Relaxed structures: I4/mmm MoSi2(001) on P63mc GaN(10-10)

5 cells of MoSi2(001) on 3 of GaN(10-10), with [100] along [1-210]; the film is strained by −0.5% and −2.8% in the plane and +0.9% along its normal. The learned potential PET-MAD placed the film on the substrate, for up to three pairs of terminations. DFT then relaxed up to 6 Å on each side of the interface, with the rest of the substrate held and the rest of the film rigid, and the same atoms of each slab alone.

The interface (42 Ga, 15 Mo, 42 N and 30 Si atoms), relaxed in r2SCAN+rVV10:
129
Lattice="3.1824 0 0 0 15.5482 0 0 0 43.2" pbc="T T F"
N 0.001 3.224 6.723
N 0.001 8.407 6.723
N 0.001 13.59 6.723
Ga 3.181 5.015 6.986
Ga 3.181 10.198 6.986
Ga 3.181 15.38 6.986
Ga 1.593 2.605 7.527
Ga 1.593 7.788 7.527
Ga 1.593 12.971 7.527
N 1.591 0.658 7.601
N 1.591 5.841 7.601
N 1.591 11.024 7.601
N 1.592 3.223 9.447
N 1.592 8.406 9.447
N 1.592 13.588 9.447
Ga 1.59 5.163 9.501
Ga 1.59 10.346 9.501
Ga 1.59 15.528 9.501
N 3.181 0.646 10.365
Ga 0.001 2.606 10.355
N 3.181 5.829 10.365
Ga 0.001 7.788 10.355
N 3.181 11.012 10.365
Ga 0.001 12.971 10.355
Ga 0 0 12.204
N 0 3.23 12.204
Ga 0 5.183 12.204
N 0 8.413 12.204
Ga 0 10.365 12.204
N 0 13.596 12.204
N 1.591 0.639 13.122
Ga 1.591 2.591 13.122
N 1.591 5.822 13.122
Ga 1.591 7.774 13.122
N 1.591 11.004 13.122
Ga 1.591 12.957 13.122
Ga 1.591 0 14.96
N 1.591 3.23 14.96
Ga 1.591 5.183 14.96
N 1.591 8.413 14.96
Ga 1.591 10.365 14.96
N 1.591 13.596 14.96
N 0 0.639 15.878
Ga 0 2.591 15.878
N 0 5.822 15.878
Ga 0 7.774 15.878
N 0 11.004 15.878
Ga 0 12.957 15.878
Ga 0 0 17.716
N 0 3.23 17.716
Ga 0 5.183 17.716
N 0 8.413 17.716
Ga 0 10.365 17.716
N 0 13.596 17.716
N 1.591 0.639 18.634
Ga 1.591 2.591 18.634
N 1.591 5.822 18.634
Ga 1.591 7.774 18.634
N 1.591 11.004 18.634
Ga 1.591 12.957 18.634
N 1.592 13.616 20.443
Ga 1.589 0.017 20.498
N 1.589 3.229 20.451
Ga 1.595 5.18 20.483
N 1.614 8.408 20.472
Ga 1.603 10.355 20.453
Ga 0.001 12.974 21.333
Ga 3.179 2.603 21.367
N 0.004 5.816 21.415
Ga 0.025 7.756 21.391
N 0.012 11.019 21.353
N 3.18 0.644 21.461
Ga 0.03 10.331 23.15
N 3.171 3.284 23.156
N 0.071 8.416 23.205
N 3.179 13.583 23.151
Ga 0.004 5.246 23.289
Ga 3.174 15.535 23.324
Ga 1.58 2.697 24.112
N 1.619 10.863 24.101
Ga 1.591 12.898 24.052
N 1.593 5.959 24.184
Ga 1.671 7.979 24.245
N 1.58 0.646 24.3
Si 1.633 10.312 25.852
Si 1.611 6.112 25.975
Si 1.566 0.423 26.125
Si 1.562 3.495 26.293
Si 1.559 13.018 26.323
Mo 2.935 8.192 27.185
Mo 3.169 11.353 27.544
Mo 3.151 1.936 27.597
Mo 3.164 5.049 27.574
Mo 3.152 14.507 27.591
Si 1.517 9.687 28.637
Si 1.509 6.737 28.662
Si 1.561 3.517 28.843
Si 1.565 12.886 28.833
Si 1.559 0.445 28.869
Si 3.147 1.994 30.146
Si 3.136 5.137 30.111
Si 3.117 8.211 30.07
Si 3.137 11.273 30.093
Si 3.147 14.423 30.144
Mo 1.55 0.434 31.446
Mo 1.55 3.544 31.446
Mo 1.55 6.654 31.446
Mo 1.55 9.763 31.446
Mo 1.55 12.873 31.446
Si 3.141 1.989 32.73
Si 3.141 5.099 32.73
Si 3.141 8.208 32.73
Si 3.141 11.318 32.73
Si 3.141 14.428 32.73
Si 1.552 0.434 34.044
Si 1.552 3.544 34.044
Si 1.552 6.654 34.044
Si 1.552 9.764 34.044
Si 1.552 12.873 34.044
Mo 3.143 1.99 35.296
Mo 3.143 5.099 35.296
Mo 3.143 8.209 35.296
Mo 3.143 11.319 35.296
Mo 3.143 14.428 35.296
Si 1.554 0.434 36.568
Si 1.554 3.544 36.568
Si 1.554 6.653 36.568
Si 1.554 9.763 36.568
Si 1.554 12.873 36.568

The strained slab of I4/mmm MoSi2(001) alone (15 Mo and 30 Si atoms), relaxed in r2SCAN+rVV10:
45
Lattice="3.1824 0 0 0 15.5482 0 0 0 24" pbc="T T F"
Si 1.588 0.448 6.848
Si 1.588 3.558 6.848
Si 1.588 6.668 6.848
Si 1.588 9.777 6.848
Si 1.588 12.887 6.848
Mo 3.179 2.003 8.09
Mo 3.179 5.113 8.09
Mo 3.179 8.223 8.09
Mo 3.179 11.332 8.09
Mo 3.179 14.442 8.09
Si 1.588 0.449 9.37
Si 1.588 3.558 9.37
Si 1.588 6.668 9.37
Si 1.588 9.777 9.37
Si 1.588 12.887 9.37
Si 3.178 2.004 10.678
Si 3.178 5.114 10.678
Si 3.178 8.223 10.678
Si 3.178 11.333 10.678
Si 3.178 14.443 10.678
Mo 1.586 0.45 12.001
Mo 1.586 3.559 12.001
Mo 1.586 6.669 12.001
Mo 1.586 9.778 12.001
Mo 1.586 12.888 12.001
Si 3.178 2.004 13.286
Si 3.178 5.114 13.286
Si 3.178 8.223 13.286
Si 3.178 11.333 13.286
Si 3.178 14.443 13.286
Si 1.589 0.45 14.599
Si 1.589 3.559 14.599
Si 1.589 6.669 14.599
Si 1.589 9.779 14.599
Si 1.589 12.888 14.599
Mo 3.18 2.005 15.851
Mo 3.18 5.115 15.851
Mo 3.18 8.224 15.851
Mo 3.18 11.334 15.851
Mo 3.18 14.444 15.851
Si 1.591 0.449 17.124
Si 1.591 3.559 17.124
Si 1.591 6.668 17.124
Si 1.591 9.778 17.124
Si 1.591 12.888 17.124
